Relaxed surfaces of CuGaGeTe4 (I-4)

Miller indices refer to the conventional cell with roughly a = 6.0 Å, c = 11.4 Å. A slab's termination, or an adsorbate's site, needn't be the most stable one. Unless it was free, the lattice is the bulk crystal's, which may come from another functional.

A (001) slab (4 Cu, 4 Ga, 4 Ge and 16 Te atoms), relaxed in r2SCAN+rVV10:
28
Lattice="8.4238 0 0 0 8.4238 0 0 0 25.8195" pbc="T T F"
Ge 5.969 7.483 7.642
Te 3.908 6.133 8.46
Te 8.23 6.302 8.485
Te 4.987 2.05 8.568
Te 7.82 2.23 8.575
Cu 4.462 8.265 9.866
Ga 8.414 0.008 9.985
Ga 4.396 4.167 10.132
Cu 8.325 4.248 10.094
Te 2.29 0.154 11.324
Te 2.069 4.104 11.488
Te 6.377 8.148 11.622
Te 6.422 4.386 11.78
Ge 6.353 2.013 12.9
Ge 2.185 6.371 12.895
Te 0.257 2.041 14.12
Te 4.011 2.104 14.074
Te 4.421 6.259 14.356
Te 8.373 6.463 14.414
Ga 4.292 0.117 15.748
Ga 0.05 4.126 15.726
Cu 4.23 4.062 15.687
Cu 0.2 0.181 15.937
Te 6.262 3.577 17.181
Te 6.425 0.742 17.264
Te 2.154 3.965 17.26
Te 2.306 8.05 17.39
Ge 0.973 1.722 18.147

A (001) slab with CO added as an adsorbate (1 C, 4 Cu, 4 Ga, 4 Ge, 1 O and 16 Te atoms), relaxed in r2SCAN+rVV10 with the first 15 atoms held:
30
Lattice="8.4238 0 0 0 8.4238 0 0 0 25.8195" pbc="T T F"
Ge 5.969 7.483 6.392
Te 3.908 6.133 7.21
Te 8.23 6.302 7.235
Te 4.987 2.05 7.318
Te 7.82 2.23 7.325
Cu 4.462 8.265 8.616
Ga 8.414 0.008 8.735
Cu 8.325 4.248 8.844
Ga 4.396 4.167 8.882
Te 2.29 0.154 10.074
Te 2.069 4.104 10.238
Te 6.377 8.148 10.372
Te 6.422 4.386 10.53
Ge 2.185 6.371 11.645
Ge 6.353 2.013 11.65
Te 8.383 6.542 12.932
Te 0.133 2.12 13.116
Te 4.228 6.073 13.106
Te 4.235 2.083 13.248
Ga 0.132 4.434 14.457
Ga 4.215 8.218 14.549
Cu 0.129 0.049 14.632
Cu 4.583 3.194 15.538
Te 6.405 7.727 16.014
Te 2.114 3.882 16.083
Te 6.529 4.903 16.109
Te 2.167 8.043 16.232
Ge 0.577 1.698 16.52
C 4.843 2.291 17.139
O 4.877 1.966 18.227

A (001) slab with CO added as an adsorbate (1 C, 4 Cu, 4 Ga, 4 Ge, 1 O and 16 Te atoms), relaxed in r2SCAN+rVV10 with the first 15 atoms held:
30
Lattice="8.4238 0 0 0 8.4238 0 0 0 25.8195" pbc="T T F"
Ge 5.969 7.483 6.392
Te 3.908 6.133 7.21
Te 8.23 6.302 7.235
Te 4.987 2.05 7.318
Te 7.82 2.23 7.325
Cu 4.462 8.265 8.616
Ga 8.414 0.008 8.735
Cu 8.325 4.248 8.844
Ga 4.396 4.167 8.882
Te 2.29 0.154 10.074
Te 2.069 4.104 10.238
Te 6.377 8.148 10.372
Te 6.422 4.386 10.53
Ge 2.185 6.371 11.645
Ge 6.353 2.013 11.65
Te 4.341 6.242 13.025
Te 8.402 6.54 12.971
Te 0.113 2.142 13.152
Te 4.213 2.082 13.179
Ga 0.049 4.44 14.536
Cu 4.297 4.208 14.572
Cu 0.155 0.05 14.656
Ga 4.29 8.321 14.658
Te 2.134 3.937 16.015
Te 6.311 4.86 16.034
Te 6.46 7.699 16.095
Te 2.211 8.054 16.252
Ge 0.64 1.734 16.487
C 4.898 1.994 17.545
O 4.692 2.102 18.649

A (001) slab with CO added as an adsorbate (1 C, 4 Cu, 4 Ga, 4 Ge, 1 O and 16 Te atoms), relaxed in r2SCAN+rVV10 with the first 15 atoms held:
30
Lattice="8.4238 0 0 0 8.4238 0 0 0 25.8195" pbc="T T F"
Ge 5.969 7.483 6.392
Te 3.908 6.133 7.21
Te 8.23 6.302 7.235
Te 4.987 2.05 7.318
Te 7.82 2.23 7.325
Cu 4.462 8.265 8.616
Ga 8.414 0.008 8.735
Cu 8.325 4.248 8.844
Ga 4.396 4.167 8.882
Te 2.29 0.154 10.074
Te 2.069 4.104 10.238
Te 6.377 8.148 10.372
Te 6.422 4.386 10.53
Ge 2.185 6.371 11.645
Ge 6.353 2.013 11.65
Te 0.267 1.972 12.81
Te 4.028 2.151 12.843
Te 8.356 6.345 13.068
Te 4.388 6.335 13.168
Ga 0.098 4.047 14.418
Cu 0.048 0.06 14.494
Cu 4.299 4.099 14.466
Ga 4.22 0.192 14.559
Te 6.362 3.54 15.926
Te 6.441 0.708 15.978
Te 2.194 4.242 15.995
Te 2.111 8.305 16.102
Ge 1.349 2.108 17.385
C 3.198 2.11 18.182
O 4.158 2.094 18.791

A (001) slab (4 Cu, 4 Ga, 4 Ge and 16 Te atoms), relaxed in r2SCAN+rVV10 with the first 15 atoms held:
28
Lattice="8.4238 0 0 0 8.4238 0 0 0 25.8195" pbc="T T F"
Ge 5.969 7.483 6.392
Te 3.908 6.133 7.21
Te 8.23 6.302 7.235
Te 4.987 2.05 7.318
Te 7.82 2.23 7.325
Cu 4.462 8.265 8.616
Ga 8.414 0.008 8.735
Cu 8.325 4.248 8.844
Ga 4.396 4.167 8.882
Te 2.29 0.154 10.074
Te 2.069 4.104 10.238
Te 6.377 8.148 10.372
Te 6.422 4.386 10.53
Ge 2.185 6.371 11.645
Ge 6.353 2.013 11.65
Te 4.342 6.239 13.023
Te 8.401 6.544 12.97
Te 4.212 2.086 13.179
Te 0.111 2.152 13.155
Ga 0.042 4.45 14.547
Cu 4.298 4.21 14.578
Cu 0.154 0.056 14.651
Ga 4.285 8.318 14.65
Te 2.134 3.942 16.017
Te 6.305 4.867 16.048
Te 6.457 7.719 16.09
Te 2.21 8.055 16.248
Ge 0.642 1.735 16.48

A (001) slab (4 Cu, 4 Ga, 4 Ge and 16 Te atoms), relaxed in HSE06+D4 with the first 15 atoms held:
28
Lattice="8.4238 0 0 0 8.4238 0 0 0 25.8195" pbc="T T F"
Ge 5.969 7.483 6.392
Te 3.908 6.133 7.21
Te 8.23 6.302 7.235
Te 4.987 2.05 7.318
Te 7.82 2.23 7.325
Cu 4.462 8.265 8.616
Ga 8.414 0.008 8.735
Cu 8.325 4.248 8.844
Ga 4.396 4.167 8.882
Te 2.29 0.154 10.074
Te 2.069 4.104 10.238
Te 6.377 8.148 10.372
Te 6.422 4.386 10.53
Ge 2.185 6.371 11.645
Ge 6.353 2.013 11.65
Te 8.381 6.521 12.875
Te 4.354 6.267 12.953
Te 4.203 2.082 13.11
Te 0.112 2.184 13.098
Cu 0.149 0.032 14.528
Cu 4.298 4.22 14.502
Ga 0.036 4.475 14.475
Ga 4.264 8.33 14.569
Te 2.117 3.957 15.934
Te 6.325 4.924 15.978
Te 6.432 7.726 15.997
Te 2.195 8.079 16.154
Ge 0.634 1.765 16.372

A (001) slab with CO added as an adsorbate (1 C, 4 Cu, 4 Ga, 4 Ge, 1 O and 16 Te atoms), relaxed in HSE06+D4 with the first 15 atoms held:
30
Lattice="8.4238 0 0 0 8.4238 0 0 0 25.8195" pbc="T T F"
Ge 5.969 7.483 6.392
Te 3.908 6.133 7.21
Te 8.23 6.302 7.235
Te 4.987 2.05 7.318
Te 7.82 2.23 7.325
Cu 4.462 8.265 8.616
Ga 8.414 0.008 8.735
Cu 8.325 4.248 8.844
Ga 4.396 4.167 8.882
Te 2.29 0.154 10.074
Te 2.069 4.104 10.238
Te 6.377 8.148 10.372
Te 6.422 4.386 10.53
Ge 2.185 6.371 11.645
Ge 6.353 2.013 11.65
Te 8.381 6.522 12.875
Te 4.353 6.27 12.955
Te 4.205 2.075 13.111
Te 0.115 2.17 13.094
Cu 0.14 0.028 14.54
Cu 4.288 4.218 14.493
Ga 0.038 4.464 14.458
Ga 4.268 8.33 14.579
Te 2.112 3.963 15.929
Te 6.328 4.908 15.954
Te 6.43 7.702 16.007
Te 2.192 8.083 16.156
Ge 0.632 1.771 16.377
C 4.897 2.026 17.494
O 4.638 2.146 18.58
